Monoclinic Fr2Rb2Cu3AgTe4 from first principles

Fr2Rb2Cu3AgTe4 was modelled from FrKAg2Te2 (P-3m1; itself a constructed crystal) by replacing K by Rb, then replacing 75% of the Ag by Cu in an ordered pattern.

How was it computed?
Our DFT code relaxed the cell in HSE06, with our DFT code's soft PAW datasets, plane waves to 480 eV, Gaussian smearing of 0.02 eV, and energies, forces and stresses corrected to twice the k-points along each axis by r2SCAN's change. A copy was also relaxed with r2SCAN (our DFT code).

Computing times, on virtual CPUs of a shared AMD EPYC server
Method | k-points | One run
HSE06 (our DFT code) | 3×3×3 | 96 s on 4 CPUs
r2SCAN (our DFT code) | 5×5×5 | 3.2 min on 2 CPUs
r2SCAN+rVV10 (our DFT code) | 5×5×5 | 93 s on 2 CPUs
SCAN+rVV10 (VASP) | 5×5×5 | not given
HSEsol (our DFT code) | 4×4×4 | 97 s on 8 CPUs
One run is the wall time to compute the 12-atom cell from scratch, at fixed geometry with those k-points, plus any analysis of its bands, orbitals and charges, which differs between methods. Semilocal runs correct the energies, forces and stresses of HSE06 (our DFT code) and HSEsol (our DFT code) for a coarse k-mesh, and a single run's time leaves them out.

Spin-orbit coupling is left out of the properties listed below, though the crystal holds Te. The HSE06 k-mesh is coarse, which can put its gap about 0.1 eV off.

Where are the atoms?
{"space_group": "Cm (No. 8)", "abc_angstrom": [23.867, 4.605, 7.995], "angles": [90, 109.56, 90], "sites": [["Rb", "2a", 0.2488, 0, 0.2487], ["Rb", "2a", 0.7505, 0, 0.75], ["Cu", "2a", 0.1315, 0, 0.4647], ["Cu", "2a", 0.6317, 0, 0.9649], ["Cu", "2a", 0.8683, 0, 0.5386], ["Ag", "2a", 0.3685, 0, 0.0314], ["Te", "2a", 0.3684, 0, 0.6884], ["Te", "2a", 0.8686, 0, 0.2169], ["Te", "2a", 0.631, 0, 0.2975], ["Te", "2a", 0.132, 0, 0.7986], ["Fr", "2a", 0.9994, 0, 0.999], ["Fr", "2a", 0.5013, 0, 0.5013]]}

What is known of its stability?
At 0 K, HSE06 finds no imaginary vibration at the zone centre. Its HSE06 energy of mixing from FrRbAg2Te2 and FrRbCu2Te2 in the P-3m1 structure is +8 meV/atom.

What does the calculation predict?
Property | Method and value
Band gap (eV) | HSE06 gives 1.23, r2SCAN gives 0.71
Formation energy (eV/atom) | HSE06 gives −0.717, r2SCAN gives −0.679
Volume per atom (Å³) | HSE06 gives 34.50, r2SCAN gives 33.95

In HSE06 the gap is direct in this ordered cell. PBEsol in our DFT code disagrees on the band gap, giving 0.34 eV.